Relaxed point defects in TiScY2Ge2 (Pccm)

Each is one defect in a periodic cell, named by the atoms that it adds and removes. Nearby atoms may have rearranged, and its site needn't be the most stable one. Unless it was free, the lattice is the bulk crystal's, which may come from another functional.

One interstitial N atom (Ge16NSc8Ti8Y16, net moment 5.1 μB), relaxed in r2SCAN with the lattice free:
49
Lattice="-7.7956 -5.8428 5.8614 7.7956 5.8428 5.8614 -15.5946 0.0045 23.4454" pbc="T T T"
Ti 0.004 0.011 1.451
Y -2.713 -1.433 2.925
Ti 0.004 0.011 4.4
Ge 5.868 4.424 5.835
Ge -1.928 -1.418 5.877
Ti 0.014 0.024 7.391
Ge -5.874 -1.424 8.787
Y -2.72 -1.437 8.787
Ge -2.202 1.432 8.787
N 0.472 1.395 8.787
Ti 0.014 0.024 10.182
Sc 0.008 2.901 10.226
Sc -7.782 -2.931 10.265
Y -10.518 -4.395 11.734
Y -5.075 -1.441 11.721
Y -2.722 1.447 11.701
Y 2.721 4.402 11.714
Sc -7.787 -2.942 13.209
Ti -7.794 -0.011 13.187
Sc 0.014 2.911 13.17
Y -10.52 -1.456 14.648
Ge -5.813 -1.375 14.648
Y -5.051 1.439 14.648
Ge -1.928 1.428 14.648
Ti -7.794 -0.011 16.109
Ge -13.663 -4.42 17.582
Ge -9.741 -1.427 17.579
Ge -5.868 1.422 17.575
Ge -1.946 4.416 17.578
Ti -7.804 0 19.036
Ge -13.621 -1.498 20.509
Y -10.506 -1.451 20.509
Ge -9.734 1.423 20.509
Y -5.164 1.453 20.51
Sc -15.588 -2.954 21.969
Ti -7.804 0 21.983
Sc -7.817 2.945 21.982
Y -18.307 -4.4 23.434
Y -12.872 -1.447 23.44
Y -10.511 1.443 23.447
Y -5.077 4.396 23.441
Sc -15.612 -2.898 24.898
Sc -7.792 2.889 24.912
Ge -13.67 -1.411 26.371
Ge -9.739 1.413 26.371
Y -12.853 1.454 26.371
Ge -21.403 -4.417 29.347
Ge -13.607 1.426 29.256
Y -12.854 1.45 32.232
